Relaxed structures from a DFT study of SiHF2 adsorbed on Si-terminated hexagonal MoSi2(10-11)

They can include metastable forms and reference structures, such as a clean host or a free molecule. Learned potentials proposed many of the starting structures, and made any amorphous part.

A slab (F2HMo18Si43), relaxed in rev-vdW-DF2 with the first 27 atoms held:
64
Lattice="10.3614 0 0 -1.1248 10.3002 0 0 0 22.5" pbc="T T F"
Si 4.466 0.665 6
Si 9.451 2.389 6.018
Si 7.545 4.098 6
Si 2.169 5.822 6.018
Si 0.262 7.532 6
Si 5.248 9.255 6.018
Si 1.502 1.751 6.596
Si 4.58 5.184 6.596
Si 7.659 8.617 6.596
Si 7.383 1.099 7.139
Mo 5.476 2.832 7.148
Si 0.1 4.532 7.139
Mo 8.555 6.265 7.148
Si 3.179 7.965 7.139
Mo 1.273 9.699 7.148
Mo 9.818 0.487 7.717
Mo 2.536 3.92 7.717
Mo 5.614 7.354 7.717
Si 3.408 1.566 8.296
Mo 8.417 3.292 8.287
Si 6.487 4.999 8.296
Mo 1.134 6.726 8.287
Si -0.796 8.433 8.296
Mo 4.213 10.159 8.287
Si 0.491 2.657 8.839
Si 3.57 6.09 8.839
Si 6.649 9.524 8.839
Si 1.393 0.368 9.368
Si 6.367 2.097 9.42
Si 4.46 3.813 9.376
Si 9.44 5.535 9.418
Si 7.546 7.238 9.367
Si 2.169 8.971 9.411
Si 8.764 1.473 10.037
Si 1.481 4.899 10.075
Si 4.561 8.34 10.07
Mo 2.364 2.539 10.536
Mo 5.427 5.986 10.486
Mo 8.498 9.427 10.485
Si 4.264 0.856 10.645
Si 7.35 4.273 10.611
Si 0.064 7.685 10.559
Mo 6.7 0.188 11.139
Mo 9.769 3.627 11.132
Mo 2.489 7.053 11.165
Mo 8.348 6.506 11.603
Mo 1.022 9.868 11.59
Mo 5.321 3.104 11.681
Si 0.24 1.274 11.837
Si 3.349 4.688 11.847
Si 6.469 8.17 11.828
Si 7.745 2.319 12.194
Si 0.365 5.849 12.234
Si 3.438 9.245 12.206
Si 1.353 3.517 12.815
Si 4.488 6.929 12.81
Si 9.365 8.589 12.817
Si 8.746 0.016 12.875
Si 6.351 5.498 12.871
Si 2.52 1.493 13.075
H 5.872 3.886 13.244
Si 4.6 2.264 13.948
F 5.396 1.083 14.713
F 4.336 3.316 15.147

A slab (F2HMo18Si43), relaxed in rev-vdW-DF2 with the first 27 atoms held:
64
Lattice="10.3614 0 0 -1.1248 10.3002 0 0 0 22.5" pbc="T T F"
Si 4.466 0.665 6
Si 9.451 2.389 6.018
Si 7.545 4.098 6
Si 2.169 5.822 6.018
Si 0.262 7.532 6
Si 5.248 9.255 6.018
Si 1.502 1.751 6.596
Si 4.58 5.184 6.596
Si 7.659 8.617 6.596
Si 7.383 1.099 7.139
Mo 5.476 2.832 7.148
Si 0.1 4.532 7.139
Mo 8.555 6.265 7.148
Si 3.179 7.965 7.139
Mo 1.273 9.699 7.148
Mo 9.818 0.487 7.717
Mo 2.536 3.92 7.717
Mo 5.614 7.354 7.717
Si 3.408 1.566 8.296
Mo 8.417 3.292 8.287
Si 6.487 4.999 8.296
Mo 1.134 6.726 8.287
Si -0.796 8.433 8.296
Mo 4.213 10.159 8.287
Si 0.491 2.657 8.839
Si 3.57 6.09 8.839
Si 6.649 9.524 8.839
Si 1.372 0.377 9.377
Si 6.365 2.1 9.433
Si 4.473 3.802 9.377
Si 9.445 5.534 9.426
Si 7.556 7.237 9.373
Si 2.168 8.97 9.432
Si 4.584 8.332 10.046
Si 8.773 1.481 10.087
Si 1.491 4.904 10.078
Mo 2.344 2.546 10.479
Mo 5.43 5.986 10.481
Mo 8.515 9.423 10.473
Si 4.274 0.84 10.615
Si 7.352 4.268 10.586
Si 0.077 7.703 10.59
Mo 6.72 0.177 11.176
Mo 9.78 3.627 11.177
Mo 2.503 7.052 11.152
Mo 5.26 3.054 11.619
Mo 8.347 6.481 11.616
Mo 1.074 9.906 11.686
Si 6.468 8.127 11.819
Si 0.33 1.29 11.851
Si 3.392 4.711 11.853
Si 7.656 2.414 12.235
Si 0.394 5.828 12.22
Si 3.515 9.208 12.181
Si 8.798 0.051 12.825
Si 3.203 1.803 12.835
Si 1.483 3.483 12.83
Si 6.313 5.178 12.835
Si 4.558 6.866 12.847
Si 9.282 8.577 12.798
Si 1.361 9.416 14.209
F 1.156 7.875 14.709
F 2.95 9.599 14.668
H 0.628 10.243 15.21

A slab (F2HMo18Si43), relaxed in rev-vdW-DF2 with the first 27 atoms held:
64
Lattice="10.3614 0 0 -1.1248 10.3002 0 0 0 22.5" pbc="T T F"
Si 4.466 0.665 6
Si 9.451 2.389 6.018
Si 7.545 4.098 6
Si 2.169 5.822 6.018
Si 0.262 7.532 6
Si 5.248 9.255 6.018
Si 1.502 1.751 6.596
Si 4.58 5.184 6.596
Si 7.659 8.617 6.596
Si 7.383 1.099 7.139
Mo 5.476 2.832 7.148
Si 0.1 4.532 7.139
Mo 8.555 6.265 7.148
Si 3.179 7.965 7.139
Mo 1.273 9.699 7.148
Mo 9.818 0.487 7.717
Mo 2.536 3.92 7.717
Mo 5.614 7.354 7.717
Si 3.408 1.566 8.296
Mo 8.417 3.292 8.287
Si 6.487 4.999 8.296
Mo 1.134 6.726 8.287
Si -0.796 8.433 8.296
Mo 4.213 10.159 8.287
Si 0.491 2.657 8.839
Si 3.57 6.09 8.839
Si 6.649 9.524 8.839
Si 1.387 0.372 9.373
Si 6.359 2.107 9.435
Si 4.469 3.808 9.367
Si 9.436 5.542 9.423
Si 7.545 7.234 9.377
Si 2.159 8.972 9.432
Si 8.766 1.486 10.104
Si 1.482 4.917 10.079
Si 4.564 8.349 10.087
Mo 2.336 2.56 10.474
Mo 5.423 5.991 10.465
Mo 8.495 9.422 10.472
Si 4.268 0.848 10.586
Si 7.348 4.238 10.637
Si 0.07 7.709 10.593
Mo 9.799 3.646 11.146
Mo 6.702 0.192 11.179
Mo 2.505 7.063 11.186
Mo 5.243 3.064 11.599
Mo 8.339 6.477 11.62
Mo 1.047 9.925 11.615
Si 0.306 1.289 11.841
Si 3.389 4.715 11.809
Si 6.476 8.138 11.835
Si 0.388 5.836 12.225
Si 3.454 9.301 12.233
Si 7.639 2.389 12.377
Si 3.225 1.736 12.834
Si 1.483 3.444 12.819
Si 6.26 5.17 12.81
Si 4.561 6.886 12.817
Si 9.382 8.593 12.822
Si 7.646 10.287 12.806
Si 8.082 2.564 14.693
F 9.645 2.522 15.075
F 7.566 3.969 15.292
H 7.397 1.486 15.461

A slab (F2HMo18Si43), relaxed in rev-vdW-DF2 with the first 27 atoms held:
64
Lattice="10.3614 0 0 -1.1248 10.3002 0 0 0 22.5" pbc="T T F"
Si 4.466 0.665 6
Si 9.451 2.389 6.018
Si 7.545 4.098 6
Si 2.169 5.822 6.018
Si 0.262 7.532 6
Si 5.248 9.255 6.018
Si 1.502 1.751 6.596
Si 4.58 5.184 6.596
Si 7.659 8.617 6.596
Si 7.383 1.099 7.139
Mo 5.476 2.832 7.148
Si 0.1 4.532 7.139
Mo 8.555 6.265 7.148
Si 3.179 7.965 7.139
Mo 1.273 9.699 7.148
Mo 9.818 0.487 7.717
Mo 2.536 3.92 7.717
Mo 5.614 7.354 7.717
Si 3.408 1.566 8.296
Mo 8.417 3.292 8.287
Si 6.487 4.999 8.296
Mo 1.134 6.726 8.287
Si -0.796 8.433 8.296
Mo 4.213 10.159 8.287
Si 0.491 2.657 8.839
Si 3.57 6.09 8.839
Si 6.649 9.524 8.839
Si 1.389 0.369 9.373
Si 6.375 2.09 9.409
Si 4.472 3.803 9.368
Si 9.428 5.527 9.437
Si 7.537 7.228 9.392
Si 2.167 8.974 9.415
Si 1.466 4.906 10.034
Si 8.803 1.466 10.057
Si 4.591 8.335 10.068
Mo 2.331 2.566 10.504
Mo 5.432 5.964 10.526
Mo 8.507 9.41 10.487
Si 4.272 0.813 10.563
Si 7.318 4.283 10.628
Si 0.076 7.722 10.558
Mo 2.518 7.077 11.121
Mo 6.708 0.163 11.17
Mo 9.767 3.646 11.3
Mo 5.22 2.988 11.598
Mo 1.056 9.919 11.607
Mo 8.436 6.484 11.671
Si 3.276 4.707 11.805
Si 0.295 1.261 11.864
Si 6.509 8.11 11.859
Si 7.625 2.278 12.134
Si 0.545 5.941 12.178
Si 3.435 9.292 12.228
Si 3.213 1.688 12.819
Si 4.527 7.03 12.806
Si 9.399 8.637 12.841
Si 8.784 0.007 12.859
Si 1.511 3.441 12.91
Si 5.41 4.893 13.07
H 7.893 5.856 13.359
Si 8.967 4.576 13.497
F 7.965 3.671 14.429
F -0.456 5.134 14.703

A slab (F2HMo18Si43), relaxed in rev-vdW-DF2 with the first 27 atoms held:
64
Lattice="10.3614 0 0 -1.1248 10.3002 0 0 0 22.5" pbc="T T F"
Si 4.466 0.665 6
Si 9.451 2.389 6.018
Si 7.545 4.098 6
Si 2.169 5.822 6.018
Si 0.262 7.532 6
Si 5.248 9.255 6.018
Si 1.502 1.751 6.596
Si 4.58 5.184 6.596
Si 7.659 8.617 6.596
Si 7.383 1.099 7.139
Mo 5.476 2.832 7.148
Si 0.1 4.532 7.139
Mo 8.555 6.265 7.148
Si 3.179 7.965 7.139
Mo 1.273 9.699 7.148
Mo 9.818 0.487 7.717
Mo 2.536 3.92 7.717
Mo 5.614 7.354 7.717
Si 3.408 1.566 8.296
Mo 8.417 3.292 8.287
Si 6.487 4.999 8.296
Mo 1.134 6.726 8.287
Si -0.796 8.433 8.296
Mo 4.213 10.159 8.287
Si 0.491 2.657 8.839
Si 3.57 6.09 8.839
Si 6.649 9.524 8.839
Si 1.372 0.377 9.374
Si 6.365 2.1 9.433
Si 4.472 3.802 9.377
Si 9.445 5.534 9.426
Si 7.556 7.237 9.373
Si 2.166 8.971 9.433
Si 4.583 8.332 10.046
Si 8.773 1.481 10.088
Si 1.491 4.906 10.08
Mo 2.343 2.547 10.478
Mo 5.429 5.986 10.481
Mo 8.514 9.422 10.472
Si 4.273 0.843 10.613
Si 7.353 4.268 10.588
Si 0.076 7.702 10.593
Mo 6.719 0.18 11.175
Mo 9.782 3.627 11.18
Mo 2.503 7.053 11.155
Mo 5.26 3.052 11.619
Mo 8.346 6.481 11.618
Mo 1.073 9.905 11.681
Si 0.333 1.292 11.85
Si 6.465 8.127 11.822
Si 3.393 4.71 11.852
Si 7.657 2.415 12.237
Si 0.401 5.829 12.225
Si 3.514 9.214 12.179
Si 8.791 0.054 12.825
Si 3.201 1.789 12.842
Si 1.493 3.48 12.833
Si 6.311 5.175 12.834
Si 4.561 6.869 12.847
Si 9.275 8.586 12.797
Si 1.353 9.272 14.177
H 1.146 7.861 14.638
F 2.923 9.513 14.673
F 0.552 10.208 15.225
